Relaxed structures: F-43m CdTe(110) on C2/m CuNbO3(110)

3 cells of CdTe(110) on 2 of CuNbO3(110), with [001] along [1-10]; the film is strained by −1.8% and −4.5% in the plane and +3.3% along its normal. The learned potential PET-MAD placed the film on the substrate, for up to three pairs of terminations. DFT then relaxed up to 6 Å on each side of the interface, with the rest of the substrate held and the rest of the film rigid, and the same atoms of each slab alone.

The interface (30 Cd, 32 Cu, 32 Nb, 96 O and 30 Te atoms), relaxed in r2SCAN+rVV10:
220
Lattice="6.34 0 0 0.3563 13.3643 0 0 0 61.44" pbc="T T F"
O 5.029 2.11 6.707
O 5.207 8.792 6.707
O 1.868 6.198 7.777
O 2.046 12.88 7.777
O 4.343 4.659 7.964
O 4.521 11.342 7.964
O 0.819 3.576 8.076
O 0.997 10.258 8.076
Nb 5.327 2.837 8.222
Nb 5.505 9.519 8.222
Cu 2.504 1.007 8.381
Nb 2.397 4.598 8.422
Cu 2.683 7.689 8.381
Nb 2.576 11.28 8.422
Cu 5.104 6.234 8.687
Cu 5.282 12.916 8.687
O 3.296 2.572 8.935
O 3.474 9.255 8.935
O 5.754 1.14 9.271
O 5.932 7.822 9.271
O 2.518 4.735 10.298
O 2.696 11.417 10.298
O 5.162 3.301 10.542
O 5.341 9.984 10.542
Cu 3.436 6.253 10.849
Cu 3.614 12.935 10.849
O 1.467 2.174 10.982
Nb 3.247 2.834 11.026
O 1.645 8.856 10.982
Nb 3.425 9.516 11.026
Cu 5.875 4.878 11.101
Cu 6.053 11.56 11.101
Nb 6.096 1.383 11.259
Nb 6.274 8.065 11.259
O 4.009 1.133 11.485
O 4.188 7.815 11.485
O 0.35 6.369 11.684
O 0.528 13.051 11.684
O 3.314 3.71 12.658
O 3.493 10.392 12.658
O 5.967 2.222 13.052
O 6.145 8.904 13.052
O 2.766 6.279 13.933
O 2.944 12.962 13.933
O 5.272 4.775 14.326
O 5.45 11.457 14.326
Nb 3.24 4.61 14.396
Nb 3.418 11.293 14.396
Cu 3.376 1.073 14.602
Cu 3.555 7.756 14.602
Nb 6.135 3.011 14.731
O 1.5 3.758 14.689
Nb 6.313 9.693 14.731
O 1.679 10.441 14.689
Cu 5.967 6.359 15.019
Cu 6.145 13.041 15.019
O 4.085 2.654 15.197
O 4.263 9.336 15.197
O 0.253 1.257 15.59
O 0.431 7.939 15.59
O 3.404 4.825 16.418
O 3.582 11.507 16.418
O 5.912 3.428 16.811
O 6.09 10.11 16.811
Cu 4.208 6.406 16.988
Cu 4.386 13.088 16.988
O 2.157 2.324 17.319
Nb 3.862 3.071 17.277
O 2.335 9.006 17.319
Nb 4.04 9.754 17.277
Cu 0.28 5.009 17.406
Cu 0.459 11.691 17.406
Nb 0.417 1.472 17.612
Nb 0.596 8.154 17.612
O 4.725 1.307 17.682
O 4.903 7.989 17.682
O 1.069 6.485 18.075
O 1.247 13.167 18.075
O 4.03 3.86 18.955
O 4.208 10.542 18.955
O 0.342 2.372 19.35
O 0.521 9.054 19.35
O 3.481 6.429 20.231
O 3.659 13.112 20.231
O 5.987 4.925 20.624
O 6.165 11.607 20.624
Nb 3.955 4.76 20.693
Nb 4.133 11.443 20.693
Cu 4.092 1.224 20.9
Cu 4.27 7.906 20.9
Nb 0.51 3.161 21.029
O 2.216 3.908 20.986
Nb 0.689 9.843 21.029
O 2.394 10.591 20.986
Cu 0.342 6.509 21.317
Cu 0.52 13.191 21.317
O 4.8 2.804 21.495
O 4.978 9.486 21.495
O 0.969 1.407 21.888
O 1.147 8.089 21.888
O 4.119 4.975 22.716
O 4.297 11.657 22.716
O 0.287 3.578 23.108
O 0.466 10.26 23.108
Cu 4.924 6.556 23.286
Cu 5.102 13.238 23.286
O 2.872 2.474 23.617
Nb 4.577 3.221 23.574
O 3.05 9.156 23.617
Nb 4.755 9.904 23.574
Cu 0.996 5.159 23.703
Cu 1.174 11.841 23.703
Nb 1.133 1.622 23.91
Nb 1.311 8.304 23.91
O 5.44 1.457 23.979
O 5.619 8.139 23.979
O 1.784 6.635 24.372
O 1.962 13.317 24.372
O 4.745 4.01 25.253
O 4.923 10.692 25.253
O 1.058 2.522 25.648
O 1.236 9.204 25.648
O 4.178 6.532 26.614
O 4.392 13.177 26.738
O 0.353 5.058 26.836
O 0.539 11.736 26.925
Nb 4.614 4.84 27.033
Nb 4.814 11.467 27.08
Cu 4.988 8.013 27.217
Cu 4.813 1.328 27.277
Nb 1.135 3.335 27.3
Nb 1.332 9.998 27.329
O 2.899 4.04 27.351
O 3.094 10.69 27.384
Cu 1.048 6.636 27.486
Cu 1.236 13.314 27.58
O 5.53 2.916 27.783
O 5.706 9.58 27.795
O 1.705 1.521 28.114
O 1.884 8.183 28.066
O 4.989 5.074 28.999
O 5.154 11.725 29.122
O 1.031 3.686 29.427
O 1.233 10.323 29.473
Cu 5.773 6.654 29.588
Cu 1.918 5.251 29.742
Cu 5.942 13.335 29.67
Nb 1.935 1.709 30.034
O 3.6 2.676 29.975
Nb 5.373 3.394 30.031
O 3.006 6.648 30.007
Nb 2.168 8.242 29.996
O 3.749 9.3 30.086
Nb 5.581 10.019 30.079
Cu 2.024 11.902 30.062
O 6.508 8.188 30.31
O 2.614 0.086 30.355
O 6.27 1.574 30.366
O 5.369 4.201 31.606
O 5.601 10.502 31.77
Te 2.108 2.904 32.891
Te 2.241 11.756 32.941
Te 2.563 7.496 32.99
Cd 3.947 5.05 33.1
Cd 4.146 9.812 33.394
Cd 3.424 0.559 33.576
Cd 1.052 7.306 35.347
Cd 0.781 2.923 35.416
Te 5.525 5.193 35.438
Te 5.42 0.684 35.475
Cd 1.075 11.766 35.452
Te 5.754 9.557 35.593
Cd 3.908 0.65 37.834
Te 2.288 2.918 37.833
Cd 4.027 5.105 37.834
Te 2.407 7.373 37.833
Cd 4.146 9.559 37.834
Te 2.526 11.828 37.833
Te 5.399 0.691 40.217
Cd 0.798 2.877 40.218
Te 5.518 5.145 40.217
Cd 0.917 7.332 40.218
Te 5.636 9.6 40.217
Cd 1.035 11.787 40.218
Cd 3.908 0.65 42.602
Te 2.288 2.918 42.601
Cd 4.027 5.105 42.602
Te 2.407 7.373 42.601
Cd 4.146 9.559 42.602
Te 2.526 11.828 42.601
Te 5.399 0.691 44.985
Cd 0.798 2.877 44.985
Te 5.518 5.145 44.985
Cd 0.917 7.332 44.985
Te 5.636 9.6 44.985
Cd 1.035 11.787 44.985
Cd 3.908 0.65 47.369
Te 2.288 2.918 47.369
Cd 4.027 5.105 47.369
Te 2.407 7.373 47.369
Cd 4.146 9.559 47.369
Te 2.526 11.828 47.369
Te 5.399 0.691 49.752
Cd 0.798 2.877 49.753
Te 5.518 5.145 49.752
Cd 0.917 7.332 49.753
Te 5.636 9.6 49.752
Cd 1.035 11.787 49.753
Te 2.362 2.914 52.061
Te 2.481 7.369 52.061
Te 2.599 11.823 52.061
Cd 4.005 0.651 52.233
Cd 4.124 5.105 52.233
Cd 4.243 9.56 52.233
Cd 0.318 2.847 53.903
Cd 0.437 7.302 53.903
Cd 0.555 11.757 53.903
Te 5.224 0.661 54.753
Te 5.343 5.115 54.753
Te 5.462 9.57 54.753

The strained slab of F-43m CdTe(110) alone (30 Cd and 30 Te atoms), relaxed in r2SCAN+rVV10:
60
Lattice="6.34 0 0 0.3563 13.3643 0 0 0 35.84" pbc="T T F"
Te 2.129 2.922 6.959
Te 2.248 7.377 6.959
Te 2.367 11.831 6.959
Cd 3.444 0.655 7.807
Cd 3.563 5.11 7.807
Cd 3.681 9.565 7.807
Cd 0.909 2.907 9.477
Cd 1.028 7.362 9.477
Cd 1.147 11.816 9.477
Te 5.483 0.713 9.651
Te 5.601 5.168 9.651
Te 5.72 9.623 9.651
Cd 3.915 0.648 11.961
Te 2.295 2.917 11.961
Cd 4.034 5.103 11.961
Te 2.414 7.371 11.961
Cd 4.153 9.558 11.961
Te 2.533 11.826 11.961
Te 5.406 0.689 14.345
Cd 0.804 2.876 14.345
Te 5.524 5.144 14.345
Cd 0.923 7.331 14.345
Te 5.643 9.599 14.345
Cd 1.042 11.785 14.345
Cd 3.915 0.648 16.729
Te 2.295 2.917 16.729
Cd 4.034 5.103 16.729
Te 2.414 7.371 16.729
Cd 4.153 9.558 16.729
Te 2.533 11.826 16.729
Te 5.406 0.689 19.113
Cd 0.804 2.876 19.113
Te 5.524 5.144 19.113
Cd 0.923 7.331 19.113
Te 5.643 9.599 19.113
Cd 1.042 11.785 19.113
Cd 3.915 0.648 21.497
Te 2.295 2.917 21.496
Cd 4.034 5.103 21.497
Te 2.414 7.371 21.496
Cd 4.153 9.558 21.497
Te 2.533 11.826 21.496
Te 5.406 0.689 23.88
Cd 0.804 2.876 23.881
Te 5.524 5.144 23.88
Cd 0.923 7.331 23.881
Te 5.643 9.599 23.88
Cd 1.042 11.785 23.881
Te 2.368 2.912 26.189
Te 2.487 7.367 26.189
Te 2.606 11.822 26.189
Cd 4.012 0.649 26.361
Cd 4.131 5.104 26.361
Cd 4.25 9.559 26.361
Cd 0.324 2.846 28.03
Cd 0.443 7.301 28.03
Cd 0.562 11.755 28.03
Te 5.231 0.659 28.881
Te 5.35 5.114 28.881
Te 5.469 9.569 28.881

The interface (30 Cd, 32 Cu, 32 Nb, 96 O and 30 Te atoms), relaxed in r2SCAN+rVV10:
220
Lattice="6.34 0 0 0.3563 13.3643 0 0 0 61.44" pbc="T T F"
O 2.152 4.808 6.588
O 2.331 11.49 6.588
O 4.489 3.447 7.024
Cu 2.86 6.419 7.017
O 4.667 10.129 7.024
Cu 3.039 13.101 7.017
Cu 5.193 5.119 7.126
Cu 5.371 11.801 7.126
O 0.738 2.466 7.241
O 0.916 9.148 7.241
O 5.731 0.064 7.371
O 3.358 1.391 7.433
O 5.909 6.746 7.371
O 3.536 8.073 7.433
Nb 2.476 3.261 7.479
Nb 2.654 9.944 7.479
Nb 5.354 1.785 7.765
Nb 5.532 8.468 7.765
O 2.53 3.653 9.28
O 2.708 10.335 9.28
O 5.346 2.052 9.639
O 5.524 8.734 9.639
O 1.981 6.176 10.597
O 2.159 12.858 10.597
O 4.552 4.629 10.939
O 4.73 11.312 10.939
Nb 2.528 4.519 11.031
Nb 2.707 11.201 11.031
Cu 2.633 0.952 11.244
Cu 2.811 7.634 11.244
O 0.779 3.616 11.319
O 0.958 10.298 11.319
Nb 5.434 2.862 11.368
Nb 5.612 9.545 11.368
Cu 5.243 6.211 11.646
Cu 5.421 12.893 11.646
O 3.383 2.518 11.805
O 3.561 9.2 11.805
O 5.878 1.107 12.213
O 6.056 7.789 12.213
O 2.688 4.675 13.041
O 2.867 11.357 13.041
O 5.197 3.278 13.434
O 5.375 9.96 13.434
Cu 3.493 6.256 13.611
Cu 3.671 12.938 13.611
O 1.441 2.174 13.942
Nb 3.146 2.921 13.899
O 1.619 8.856 13.942
Nb 3.325 9.604 13.899
Cu 5.905 4.859 14.028
Cu 6.083 11.541 14.028
Nb 6.042 1.322 14.235
Nb 6.22 8.004 14.235
O 4.01 1.157 14.305
O 4.188 7.839 14.305
O 0.354 6.335 14.698
O 0.532 13.017 14.698
O 3.314 3.71 15.578
O 3.493 10.392 15.578
O 5.967 2.222 15.973
O 6.145 8.904 15.973
O 2.766 6.279 16.854
O 2.944 12.962 16.854
O 5.272 4.775 17.247
O 5.45 11.457 17.247
Nb 3.24 4.61 17.316
Nb 3.418 11.293 17.316
Cu 3.376 1.073 17.523
Cu 3.555 7.756 17.523
O 1.5 3.758 17.609
O 1.679 10.441 17.609
Nb 6.135 3.011 17.652
Nb 6.313 9.693 17.652
Cu 5.967 6.359 17.94
Cu 6.145 13.041 17.94
O 4.085 2.654 18.118
O 4.263 9.336 18.118
O 0.253 1.257 18.511
O 0.431 7.939 18.511
O 3.404 4.825 19.338
O 3.582 11.507 19.338
O 5.912 3.428 19.731
O 6.09 10.11 19.731
Cu 4.208 6.406 19.909
Cu 4.386 13.088 19.909
O 2.157 2.324 20.24
Nb 3.862 3.071 20.197
O 2.335 9.006 20.24
Nb 4.04 9.754 20.197
Cu 0.28 5.009 20.326
Cu 0.459 11.691 20.326
Nb 0.417 1.472 20.533
Nb 0.596 8.154 20.533
O 4.725 1.307 20.602
O 4.903 7.989 20.602
O 1.069 6.485 20.995
O 1.247 13.167 20.995
O 4.03 3.86 21.876
O 4.208 10.542 21.876
O 0.342 2.372 22.271
O 0.521 9.054 22.271
O 3.481 6.429 23.151
O 3.659 13.112 23.151
O 5.987 4.925 23.544
O 6.165 11.607 23.544
Nb 3.955 4.76 23.614
Nb 4.133 11.443 23.614
Cu 4.092 1.224 23.82
Cu 4.27 7.906 23.82
Nb 0.51 3.161 23.949
O 2.216 3.908 23.907
Nb 0.689 9.843 23.949
O 2.394 10.591 23.907
Cu 0.342 6.509 24.238
Cu 0.52 13.191 24.238
O 4.8 2.804 24.415
O 4.978 9.486 24.415
O 0.969 1.407 24.808
O 1.147 8.089 24.808
O 4.119 4.975 25.636
O 4.297 11.657 25.636
O 0.29 3.582 26.04
O 0.447 10.257 26.042
Cu 4.946 6.543 26.2
Cu 5.106 13.234 26.209
O 3.057 9.103 26.436
O 2.884 2.486 26.546
Nb 4.585 3.239 26.525
Nb 4.731 9.88 26.459
Cu 1.011 5.156 26.617
Cu 1.181 11.833 26.586
Nb 1.147 1.595 26.824
Nb 1.304 8.293 26.841
O 5.441 1.456 26.894
O 5.633 8.124 26.905
O 2.017 13.286 27.22
O 1.782 6.628 27.302
O 4.712 4.08 28.2
O 4.747 10.581 28.203
O 1.406 9.274 28.546
O 1.07 2.422 28.57
O 4.433 12.927 29.623
Nb 4.73 11.191 29.996
Cu 4.746 1.134 30.067
Nb 4.495 4.515 30.099
O 4.242 6.288 30.134
Nb 0.998 2.989 30.335
O 2.718 3.868 30.314
Nb 1.288 9.739 30.336
O 5.395 2.728 30.55
O 5.697 9.491 30.543
O 0.388 11.621 30.46
O 0.199 4.845 30.589
O 3.014 10.639 30.726
Cu 4.875 7.834 30.814
Cu 0.893 6.505 30.973
Cu 1.012 13.298 30.982
O 1.592 8.169 31.281
O 1.395 1.58 31.493
Te 4.778 13.164 33.034
Te 3.975 4.318 33.147
Cd 2.408 6.658 33.329
Te 4.458 8.491 33.333
Cd 2.62 1.875 33.407
Cd 3.259 10.941 33.578
Cd 5.499 4.227 35.487
Te 1.256 10.906 35.549
Te 0.905 2.008 35.617
Cd 5.903 13.149 35.607
Te 0.979 6.348 35.684
Cd 5.877 8.699 35.71
Cd 2.432 2.016 37.988
Te 4.171 4.203 37.988
Cd 2.551 6.471 37.988
Te 4.29 8.657 37.988
Cd 2.67 10.925 37.988
Te 4.409 13.112 37.988
Te 0.942 1.975 40.372
Cd 5.662 4.243 40.372
Te 1.06 6.43 40.372
Cd 5.78 8.698 40.372
Te 1.179 10.885 40.372
Cd 5.899 13.153 40.372
Cd 2.432 2.016 42.756
Te 4.171 4.203 42.755
Cd 2.551 6.471 42.756
Te 4.29 8.657 42.755
Cd 2.67 10.925 42.756
Te 4.409 13.112 42.755
Te 0.942 1.975 45.139
Cd 5.662 4.243 45.14
Te 1.06 6.43 45.139
Cd 5.78 8.698 45.14
Te 1.179 10.885 45.139
Cd 5.899 13.153 45.14
Cd 2.432 2.016 47.524
Te 4.171 4.203 47.523
Cd 2.551 6.471 47.524
Te 4.29 8.657 47.523
Cd 2.67 10.925 47.524
Te 4.409 13.112 47.523
Te 0.942 1.975 49.907
Cd 5.662 4.243 49.908
Te 1.06 6.43 49.907
Cd 5.78 8.698 49.908
Te 1.179 10.885 49.907
Cd 5.899 13.153 49.908
Te 4.098 4.207 52.216
Te 4.216 8.661 52.216
Te 4.335 13.116 52.216
Cd 2.335 2.015 52.388
Cd 2.454 6.47 52.388
Cd 2.573 10.925 52.388
Cd 6.141 4.273 54.057
Cd 6.26 8.728 54.057
Cd 6.379 13.183 54.057
Te 1.116 2.005 54.907
Te 1.235 6.46 54.907
Te 1.354 10.915 54.907
